Relaxed crystal structures

K2Si4O9 (C2), relaxed in r2SCAN+rVV10:
{"group": "C2", "cell": {"a": 8.479, "b": 4.894, "c": 11.332, "beta": 90.03}, "sites": [["K", "4c", 0.6607, 0.02, 0.394], ["Si", "4c", -0.0256, 0.0196, 0.1381], ["Si", "4c", 0.313, 0.0148, 0.2396], ["O", "2a", 0, 0.0745, 0], ["O", "4c", 0.1309, 0.1076, 0.2106], ["O", "4c", 0.8295, 0.2023, 0.1879], ["O", "4c", 0.933, 0.7019, 0.1606], ["O", "4c", 0.3429, 0.0336, 0.3766]]}

K2Si4O9 (C2), relaxed in r2SCAN:
{"group": "C2", "cell": {"a": 8.558, "b": 4.93, "c": 11.382, "beta": 89.93}, "sites": [["K", "4c", 0.6614, 0.02, 0.3934], ["Si", "4c", -0.0199, 0.0192, 0.1386], ["Si", "4c", 0.3178, 0.0156, 0.24], ["O", "2a", 0, 0.0666, 0], ["O", "4c", 0.1386, 0.1052, 0.2063], ["O", "4c", 0.8395, 0.2056, 0.1895], ["O", "4c", 0.9387, 0.7054, 0.1647], ["O", "4c", 0.342, 0.034, 0.377]]}

Na2Si4O9 (C2), relaxed in r2SCAN+rVV10:
{"group": "C2", "cell": {"a": 8.215, "b": 4.821, "c": 10.487, "beta": 89.42}, "sites": [["Na", "4c", 0.6443, 0.02, 0.3999], ["Si", "4c", -0.0412, 0.0558, 0.1445], ["Si", "4c", 0.3019, 0.0532, 0.2514], ["O", "2a", 0, 0.1438, 0], ["O", "4c", 0.1098, 0.1405, 0.2356], ["O", "4c", 0.8052, 0.2289, 0.2025], ["O", "4c", 0.9121, 0.7308, 0.149], ["O", "4c", 0.3564, 0.1011, 0.3927]]}

Tl2Si4O9 (C2), relaxed in r2SCAN+rVV10:
{"group": "C2", "cell": {"a": 8.343, "b": 5.177, "c": 11.021, "beta": 97.44}, "sites": [["Tl", "4c", 0.6849, 0, 0.4121], ["Si", "4c", -0.0475, 0.0044, 0.1352], ["Si", "4c", 0.309, -0.0012, 0.2317], ["O", "2a", 0, 0.0418, 0], ["O", "4c", 0.114, 0.0398, 0.2341], ["O", "4c", 0.8241, 0.2233, 0.1623], ["O", "4c", 0.8742, 0.7227, 0.1467], ["O", "4c", 0.3973, 0.003, 0.3685]]}

WSiO5 (P4/n), relaxed in r2SCAN+rVV10:
{"group": "P4/n", "origin": 2, "cell": {"a": 6.316, "c": 4.083}, "sites": [["W", "2c", 0.25, 0.25, 0.1994], ["Si", "2b", 0.25, 0.75, 0.5], ["O", "2c", 0.25, 0.25, 0.7745], ["O", "8g", 0.2874, 0.5425, 0.2752]]}

BaSi2O5 (Pmn21), relaxed in r2SCAN+rVV10:
{"group": "Pmn2_1", "cell": {"a": 7.65, "b": 6.807, "c": 4.576}, "sites": [["Ba", "2a", 0, 0.5886, 0.775], ["Si", "4b", 0.2015, 0.1333, 0.8654], ["O", "2a", 0, 0.1767, 0.9704], ["O", "4b", 0.2868, 0.3273, 0.7411], ["O", "4b", 0.3088, 0.0601, 0.1548]]}

PbSi2O5 (Pmn21), relaxed in r2SCAN+rVV10:
{"group": "Pmn2_1", "cell": {"a": 7.504, "b": 6.632, "c": 4.596}, "sites": [["Pb", "2a", 0, 0.1016, 0], ["Si", "4b", 0.2049, 0.6374, 0.0061], ["O", "2a", 0, 0.6896, 0.107], ["O", "4b", 0.1917, 0.4365, 0.8007], ["O", "4b", 0.2044, 0.1697, 0.3698]]}

PbSi2O5 (Pmn21), relaxed in r2SCAN:
{"group": "Pmn2_1", "cell": {"a": 7.542, "b": 6.688, "c": 4.645}, "sites": [["Pb", "2a", 0, 0.104, 0], ["Si", "4b", 0.2051, 0.6356, -0.0071], ["O", "2a", 0, 0.6874, 0.0857], ["O", "4b", 0.1953, 0.4365, 0.7884], ["O", "4b", 0.2034, 0.1733, 0.3598]]}

WSi2O7 (P2), relaxed in r2SCAN+rVV10:
{"group": "P2", "cell": {"a": 5.214, "b": 8.063, "c": 7.148, "beta": 92.75}, "sites": [["W", "1a", 0, 0, 0], ["W", "1a", 0, 0.4869, 0], ["Si", "2e", 0.4666, 0.5081, 0.7072], ["Si", "2e", 0.4673, 0.9051, 0.7079], ["O", "1a", 0, 0.2135, 0], ["O", "1a", 0, 0.7027, 0], ["O", "1d", 0.5, 0.4346, 0.5], ["O", "1d", 0.5, 0.9781, 0.5], ["O", "2e", 0.1955, 0.4506, 0.7851], ["O", "2e", 0.198, 0.9654, 0.7875], ["O", "2e", 0.2987, 0.9688, 0.154], ["O", "2e", 0.3001, 0.4481, 0.1525], ["O", "2e", 0.4738, 0.707, 0.7015]]}

SrV2O6 (C2/m), relaxed in r2SCAN+rVV10:
{"group": "C2/m", "cell": {"a": 10.046, "b": 3.691, "c": 7.287, "beta": 103.96}, "sites": [["Sr", "2a", 0, 0, 0], ["V", "4i", 0.227, 0, 0.6599], ["O", "4i", 0.076, 0, 0.702], ["O", "4i", 0.3433, 0, 0.8681], ["O", "4i", 0.2529, 0, 0.4004]]}

WSiO5 (Cc), relaxed in r2SCAN+rVV10:
{"group": "Cc", "cell": {"a": 7.482, "b": 7.124, "c": 7.547, "beta": 120.89}, "sites": [["W", "4a", 0, 0.5132, 0.028], ["Si", "4a", 0.001, 0.1146, 0.2461], ["O", "4a", 0.0005, 0.5792, 0.2506], ["O", "4a", 0.2066, -0.0146, 0.3417], ["O", "4a", 0.7932, -0.0118, 0.1487], ["O", "4a", -0.012, 0.2516, 0.0676], ["O", "4a", 1.0127, 0.2462, 0.4287]]}

WSiO5 (P321), relaxed in r2SCAN+rVV10:
{"group": "P321", "cell": {"a": 5.159, "c": 8.658}, "sites": [["W", "2d", "1/3", "2/3", 0.3717], ["Si", "2c", 0, 0, 0.1846], ["O", "1a", 0, 0, 0], ["O", "3f", 0.5765, 0, 0.5], ["O", "6g", 0.0883, 0.3293, 0.2473]]}
